Relaxed point defects in ZnS (F-43m)

Each is one defect in a periodic cell, named by the atoms that it adds and removes. Nearby atoms may have rearranged, and its site needn't be the most stable one. Unless it was free, the lattice is the bulk crystal's, which may come from another functional.

Sb in place of one S atom (S26SbZn27, charge +3, atomic moments summing to 1.2 μB), loosely relaxed in r2SCAN:
54
Lattice="-8.0843 0 8.0843 0 8.0843 8.0843 -8.0843 8.0843 0" pbc="T T T"
Zn -2.931 5.625 2.931
Zn -5.211 7.906 2.964
Zn -8.363 11.056 3.383
S -4.021 3.988 4.013
S -6.807 6.755 4.04
S -9.506 9.336 4.183
Zn -5.353 5.425 5.293
Zn -10.769 5.377 5.405
Zn -8.083 8.047 5.517
Zn -10.804 10.785 5.463
Zn -5.358 10.782 5.517
Zn -8.095 13.5 5.467
S -6.709 4.074 6.587
S -4.045 6.742 6.693
S -9.438 6.672 6.818
S -12.126 9.389 6.764
S -6.733 9.427 6.779
S -9.44 12.132 6.767
Zn -5.121 2.986 7.807
Zn -0.289 7.817 7.813
Zn -7.949 5.406 8.019
Zn -2.712 10.643 8.022
Zn -2.72 5.411 8.053
Zn -10.728 8.094 8.111
Zn -5.376 8.069 8.077
Zn -8.084 10.777 8.095
Zn -5.403 13.423 8.111
Sb -15.278 9.891 9.165
S -8.948 3.557 9.287
S -6.716 6.718 9.431
S -12.163 6.772 9.429
S -9.423 9.432 9.442
S -4.022 9.407 9.432
S -6.738 12.115 9.442
S -12.112 12.162 9.462
S -9.468 14.801 9.461
Zn -8.051 8.096 10.724
Zn -5.4 10.744 10.723
Zn -5.375 5.441 10.789
Zn -2.746 8.063 10.788
Zn -10.734 10.787 10.753
Zn -8.092 13.428 10.755
S -9.38 6.716 12.098
S -6.707 9.402 12.096
S -12.148 9.505 12.125
S -9.445 12.139 12.123
S -12.113 14.805 12.167
S -14.732 12.204 12.27
Zn -8.067 10.762 13.343
Zn -10.815 8.051 13.377
Zn -5.389 8.083 13.441
S -9.461 9.404 14.675
S -14.781 14.822 14.849
S -12.063 12.132 14.905

Sb in place of one S atom (S26SbZn27, charge +2, atomic moments summing to 1.8 μB), relaxed in r2SCAN:
54
Lattice="-8.0843 0 8.0843 0 8.0843 8.0843 -8.0843 8.0843 0" pbc="T T T"
Zn -2.693 5.391 2.698
Zn -0.239 2.937 2.934
Zn -5.143 7.847 2.934
S -4.039 4.045 4.039
S -6.764 6.722 4.064
S -9.447 9.4 4.065
Zn -2.694 2.718 5.379
Zn -10.776 5.39 5.393
Zn -5.366 5.39 5.38
Zn -0.016 5.392 5.379
Zn -8.072 8.092 5.432
Zn -2.691 8.065 5.378
Zn -5.395 10.775 5.435
S -6.76 4.067 6.719
S -9.429 6.736 6.737
S -4.042 6.743 6.735
S -12.099 9.404 6.718
S -9.425 12.125 6.734
S -6.735 9.434 6.754
Zn -5.149 2.932 7.85
Zn -0.234 7.851 7.85
Zn -2.693 5.39 8.045
Zn -8.075 5.432 8.087
Zn -10.733 8.09 8.087
Zn -5.39 8.087 8.084
Zn -8.081 10.778 8.085
Zn -2.735 10.776 8.088
Zn -5.393 13.434 8.088
S -9.446 4.06 9.404
S -12.108 6.722 9.404
S -6.737 6.749 9.435
Sb -14.817 9.434 9.42
S -9.42 9.431 9.435
S -4.049 9.435 9.434
S -6.732 12.117 9.434
S -12.099 12.154 9.466
S -9.456 14.797 9.464
Zn -5.394 5.441 10.772
Zn -8.08 8.089 10.775
Zn -2.742 8.091 10.77
Zn -10.726 10.777 10.772
Zn -5.39 10.777 10.774
Zn -8.075 13.428 10.77
S -9.43 6.736 12.124
S -6.734 9.434 12.122
S -12.106 9.469 12.15
S -14.787 12.144 12.148
S -9.432 12.135 12.139
S -12.118 14.817 12.139
Zn -5.394 8.09 13.427
Zn -8.075 10.775 13.428
S -9.455 9.461 14.803
S -12.122 12.131 14.823
S -14.792 14.799 14.804

Sb in place of one S atom (S63SbZn64, charge -1), relaxed in r2SCAN:
128
Lattice="-10.7791 0 10.7791 0 10.7791 10.7791 -10.7791 10.7791 0" pbc="T T T"
Zn -5.384 2.693 2.693
Zn -8.087 5.397 2.694
Zn -10.782 8.1 2.695
Zn -13.461 10.778 2.695
Zn -0.077 2.771 2.771
Zn -8.011 10.706 2.767
S -4.046 4.045 4.045
S -6.733 6.733 4.045
S -9.432 9.379 4.094
S -12.182 12.125 4.097
Zn -8.086 2.694 5.396
Zn -2.716 2.694 5.408
Zn -10.786 5.392 5.392
Zn -5.391 5.39 5.386
Zn -13.475 8.084 5.392
Zn -8.088 8.067 5.406
Zn -10.78 10.779 5.376
S -6.732 4.046 6.731
S -9.441 6.737 6.736
S -4.042 6.735 6.737
S -12.129 9.427 6.743
S -6.734 9.428 6.739
S -14.821 12.115 6.737
S -9.432 12.125 6.734
S -12.13 14.823 6.74
Zn -10.78 2.696 8.099
Zn -5.367 2.695 8.06
Zn -13.474 5.391 8.085
Zn -8.087 5.412 8.061
Zn -16.168 8.084 8.085
Zn -10.783 8.083 8.083
Zn -5.392 8.088 8.084
Zn -18.862 10.778 8.097
Zn -13.475 10.775 8.083
Zn -8.087 10.781 8.078
Zn -10.778 13.473 8.078
Zn -13.471 16.168 8.085
S -9.429 4.095 9.377
S -12.127 6.74 9.43
S -6.732 6.741 9.427
S -14.816 9.428 9.429
S -9.431 9.429 9.433
S -4.047 9.427 9.427
S -17.46 12.126 9.375
S -12.127 12.126 9.432
S -6.736 12.124 9.433
S -14.816 14.825 9.427
S -9.433 14.821 9.432
S -12.13 17.511 9.427
Zn -8.006 2.772 10.702
Zn -0.075 10.705 10.705
Zn -13.459 2.695 10.778
Zn -10.778 5.375 10.778
Zn -5.368 5.413 10.779
Zn -18.864 8.099 10.776
Zn -13.474 8.084 10.773
Zn -8.086 8.078 10.781
Zn -2.717 8.065 10.779
Zn -16.182 10.781 10.777
Zn -10.781 10.778 10.778
Zn -5.383 10.781 10.782
Zn -13.48 13.474 10.781
Zn -8.083 13.476 10.778
Zn -10.778 16.177 10.781
S -12.18 4.094 12.127
S -14.822 6.736 12.115
S -9.432 6.733 12.127
S -17.464 9.378 12.125
S -12.127 9.429 12.128
S -6.736 9.429 12.127
Sb -20.21 12.132 12.12
S -14.823 12.125 12.127
S -9.432 12.125 12.128
S -4.038 12.125 12.128
S -12.128 14.821 12.127
S -6.736 14.821 12.128
S -17.46 14.877 12.125
S -14.821 17.515 12.137
S -9.432 17.519 12.127
S -12.182 20.155 12.126
Zn -13.495 5.411 13.469
Zn -16.149 8.066 13.468
Zn -10.777 8.079 13.473
Zn -13.479 10.782 13.473
Zn -8.083 10.778 13.476
Zn -16.184 13.475 13.472
Zn -10.781 13.476 13.476
Zn -18.864 16.155 13.472
Zn -13.477 16.17 13.48
Zn -16.168 18.862 13.479
S -12.131 6.74 14.825
S -14.819 9.427 14.824
S -9.431 9.429 14.824
S -12.127 12.125 14.824
S -6.736 12.124 14.824
S -14.821 14.823 14.823
S -9.432 14.821 14.824
S -17.513 17.516 14.823
S -12.131 17.511 14.825
S -14.825 20.205 14.825
S -17.465 12.125 14.872
S -20.212 14.874 14.875
Zn -10.777 5.41 16.186
Zn -13.473 8.087 16.166
Zn -16.151 10.785 16.185
Zn -10.777 10.782 16.175
Zn -18.865 13.474 16.154
Zn -13.477 13.481 16.17
Zn -16.168 16.17 16.17
Zn -18.857 18.861 16.169
Zn -16.167 21.552 16.17
S -12.131 9.426 17.511
S -14.823 12.135 17.515
S -9.431 12.125 17.52
S -17.514 14.821 17.519
S -12.13 14.822 17.513
S -20.201 17.514 17.516
S -14.821 17.514 17.519
S -17.512 20.205 17.512
Zn -10.777 8.065 18.84
Zn -13.496 10.784 18.84
Zn -16.168 13.479 18.862
Zn -18.859 16.17 18.861
S -12.179 12.122 20.157
S -14.825 14.821 20.208
S -17.513 17.508 20.207
S -20.212 20.157 20.157
Zn -16.167 16.17 21.552

Sb in place of one S atom (S63SbZn64, charge +1, atomic moments summing to 1.2 μB), relaxed in r2SCAN:
128
Lattice="-10.7791 0 10.7791 0 10.7791 10.7791 -10.7791 10.7791 0" pbc="T T T"
Zn -8.082 8.084 0.016
Zn -8.082 5.385 2.696
Zn -2.735 5.426 2.699
Zn -10.759 8.082 2.693
Zn -5.363 8.059 2.72
Zn -0.225 2.907 2.882
Zn -7.923 10.705 2.866
S -4.035 4.031 4.039
S -6.726 6.72 4.048
S -9.41 9.39 4.081
S -12.144 12.094 4.067
Zn -2.711 2.699 5.411
Zn -5.38 5.382 5.39
Zn -8.057 8.054 5.419
Zn -2.685 8.068 5.387
Zn -5.342 10.745 5.433
Zn -10.748 10.754 5.409
Zn -8.063 13.456 5.413
Zn -10.784 16.184 5.413
S -6.73 4.034 6.737
S -9.446 6.739 6.73
S -4.034 6.724 6.738
S -12.13 9.427 6.735
S -14.816 12.105 6.732
S -9.425 12.12 6.741
S -12.12 14.81 6.736
S -6.727 9.418 6.753
Zn -8.069 5.429 8.037
Zn -2.745 10.751 8.029
Zn -16.171 8.086 8.083
Zn -10.782 8.091 8.084
Zn -5.384 8.07 8.089
Zn -0.004 8.058 8.064
Zn -13.466 10.774 8.089
Zn -8.078 10.775 8.09
Zn -16.132 13.48 8.057
Zn -10.774 13.47 8.091
Zn -5.4 13.478 8.082
Zn -13.47 16.165 8.083
Zn -8.083 16.168 8.091
S -9.464 4.09 9.369
S -12.141 6.746 9.42
S -6.735 6.725 9.437
S -14.825 9.433 9.429
S -9.431 9.426 9.431
S -4.043 9.42 9.432
S -17.488 12.105 9.403
S -12.122 12.12 9.431
S -6.734 12.125 9.431
S -14.814 14.811 9.434
S -9.428 14.817 9.432
S -12.121 17.506 9.432
Zn -7.914 2.908 10.545
Zn -0.205 10.705 10.563
Zn -10.787 5.431 10.768
Zn -13.477 8.093 10.776
Zn -8.082 8.089 10.776
Zn -16.151 10.768 10.802
Zn -10.776 10.778 10.781
Zn -5.394 10.775 10.774
Zn -13.461 13.471 10.781
Zn -8.084 13.471 10.78
Zn -2.744 13.479 10.754
Zn -16.137 16.185 10.774
Zn -10.775 16.162 10.78
Zn -5.407 16.177 10.775
Zn -13.483 18.842 10.77
S -12.176 4.079 12.091
S -14.827 6.739 12.112
S -9.434 6.738 12.122
S -17.478 9.398 12.144
S -12.126 9.427 12.125
S -6.737 9.428 12.125
Sb -20.202 12.096 12.127
S -14.811 12.122 12.129
S -9.43 12.123 12.127
S -4.049 12.128 12.121
S -17.496 14.831 12.136
S -12.122 14.818 12.129
S -6.737 14.819 12.125
S -14.817 17.514 12.137
S -9.429 17.512 12.128
S -12.14 20.202 12.12
Zn -8.09 5.413 13.467
Zn -10.781 8.09 13.475
Zn -5.395 8.086 13.473
Zn -13.466 10.775 13.478
Zn -8.086 10.779 13.471
Zn -2.726 10.774 13.46
Zn -16.142 13.459 13.481
Zn -10.776 13.471 13.473
Zn -5.397 13.475 13.473
Zn -13.464 16.168 13.475
S -12.118 6.721 14.815
S -14.803 9.416 14.828
S -9.431 9.428 14.82
S -12.126 12.126 14.823
S -6.737 12.122 14.82
S -20.19 14.831 14.845
S -14.82 14.832 14.817
S -9.432 14.82 14.821
S -17.517 17.512 14.818
S -12.127 17.529 14.811
S -14.825 20.205 14.819
S -17.428 12.134 14.902
Zn -8.083 8.085 16.162
Zn -10.783 10.775 16.162
Zn -5.396 10.774 16.161
Zn -13.478 13.478 16.157
Zn -8.083 13.476 16.16
Zn -16.168 16.171 16.168
Zn -10.784 16.176 16.15
Zn -13.476 18.863 16.168
S -12.124 9.418 17.51
S -14.826 12.142 17.511
S -9.436 12.128 17.507
S -17.515 14.832 17.519
S -12.143 14.842 17.492
S -20.199 17.51 17.513
S -14.83 17.524 17.509
S -17.518 20.207 17.511
Zn -8.096 10.777 18.836
Zn -10.801 13.482 18.811
Zn -13.487 16.18 18.851
S -12.222 12.16 20.111
S -14.843 14.842 20.197
S -17.525 17.527 20.208
S -20.212 20.193 20.188

Sb in place of one S atom (S63SbZn64, atomic moments summing to 0.6 μB), relaxed in r2SCAN:
128
Lattice="-10.7791 0 10.7791 0 10.7791 10.7791 -10.7791 10.7791 0" pbc="T T T"
Zn -5.385 2.697 2.694
Zn -8.081 5.391 2.695
Zn -2.735 5.426 2.707
Zn -5.36 8.043 2.711
Zn -10.777 8.087 2.688
Zn -7.962 10.673 2.791
S -4.045 4.041 4.049
S -12.119 12.145 4.035
S -6.733 6.721 4.054
S -9.425 9.381 4.085
Zn -2.698 2.697 5.39
Zn -5.391 5.384 5.395
Zn -0.016 5.429 5.433
Zn -13.471 8.086 5.386
Zn -8.076 8.061 5.411
Zn -2.7 8.08 5.393
Zn -10.769 10.782 5.381
Zn -5.359 10.765 5.428
Zn -8.077 13.469 5.393
S -6.74 4.036 6.74
S -9.445 6.736 6.735
S -4.046 6.727 6.737
S -12.127 9.441 6.729
S -6.733 9.417 6.745
S -14.821 12.122 6.734
S -9.429 12.125 6.739
S -12.134 14.819 6.741
Zn -0.02 8.042 8.047
Zn -2.733 10.765 8.048
Zn -5.38 2.695 8.07
Zn -8.084 5.418 8.051
Zn -2.706 5.381 8.083
Zn -16.167 8.083 8.083
Zn -10.783 8.095 8.076
Zn -5.39 8.075 8.083
Zn -13.473 10.779 8.083
Zn -8.079 10.777 8.081
Zn -10.779 13.476 8.083
S -9.466 4.09 9.375
S -6.738 6.728 9.429
S -12.136 6.753 9.417
S -14.825 9.438 9.427
S -9.431 9.429 9.429
S -4.049 9.417 9.423
S -17.517 12.121 9.429
S -12.127 12.125 9.431
S -6.733 12.125 9.43
S -14.829 14.814 9.433
S -9.429 14.82 9.429
S -12.137 17.498 9.422
Zn -7.959 2.91 10.634
Zn -0.076 10.684 10.621
Zn -10.799 5.414 10.774
Zn -5.366 5.414 10.778
Zn -13.479 8.092 10.773
Zn -8.081 8.085 10.775
Zn -2.705 8.069 10.77
Zn -16.174 10.764 10.8
Zn -10.779 10.777 10.779
Zn -5.385 10.776 10.773
Zn -13.475 13.473 10.779
Zn -8.081 13.475 10.777
Zn -2.694 13.468 10.772
Zn -10.78 16.169 10.776
Zn -8.085 18.861 10.778
S -12.192 4.113 12.114
S -14.822 6.737 12.111
S -9.434 6.738 12.124
S -17.459 9.358 12.135
S -12.129 9.428 12.128
S -6.734 9.43 12.125
Sb -20.224 12.093 12.138
S -14.822 12.12 12.128
S -9.43 12.124 12.126
S -4.04 12.125 12.124
S -12.127 14.817 12.126
S -6.732 14.821 12.126
S -14.819 17.516 12.132
S -9.43 17.509 12.124
S -12.15 20.172 12.107
S -17.477 14.861 12.152
Zn -10.84 2.911 13.546
Zn -8.084 5.415 13.486
Zn -10.785 8.081 13.479
Zn -5.381 8.093 13.475
Zn -13.479 10.771 13.481
Zn -8.083 10.778 13.474
Zn -2.675 10.777 13.454
Zn -16.165 13.452 13.493
Zn -10.78 13.473 13.475
Zn -13.472 16.169 13.475
S -12.135 6.737 14.83
S -14.82 9.418 14.831
S -9.434 9.428 14.821
S -12.128 12.12 14.821
S -6.734 12.126 14.82
S -14.819 14.822 14.821
S -9.429 14.819 14.82
S -17.502 17.531 14.828
S -12.126 17.514 14.818
S -14.808 20.22 14.816
S -17.461 12.112 14.885
S -20.194 14.897 14.893
Zn -8.08 8.09 16.169
Zn -10.785 10.773 16.17
Zn -5.384 10.777 16.159
Zn -13.475 13.476 16.163
Zn -8.085 13.473 16.167
Zn -16.165 16.17 16.171
Zn -10.782 16.171 16.16
S -12.136 9.418 17.508
S -14.822 12.137 17.514
S -9.435 12.123 17.511
S -17.51 14.822 17.519
S -12.132 14.828 17.503
S -20.194 17.514 17.516
S -14.818 17.52 17.512
S -17.506 20.215 17.512
Zn -10.807 13.461 18.84
Zn -8.097 10.766 18.851
Zn -16.166 13.479 18.863
Zn -18.856 16.168 18.864
Zn -13.478 16.171 18.859
S -12.191 12.119 20.143
S -20.209 20.134 20.138
S -14.82 14.823 20.207
S -17.51 17.512 20.207
Zn -16.168 16.168 21.551
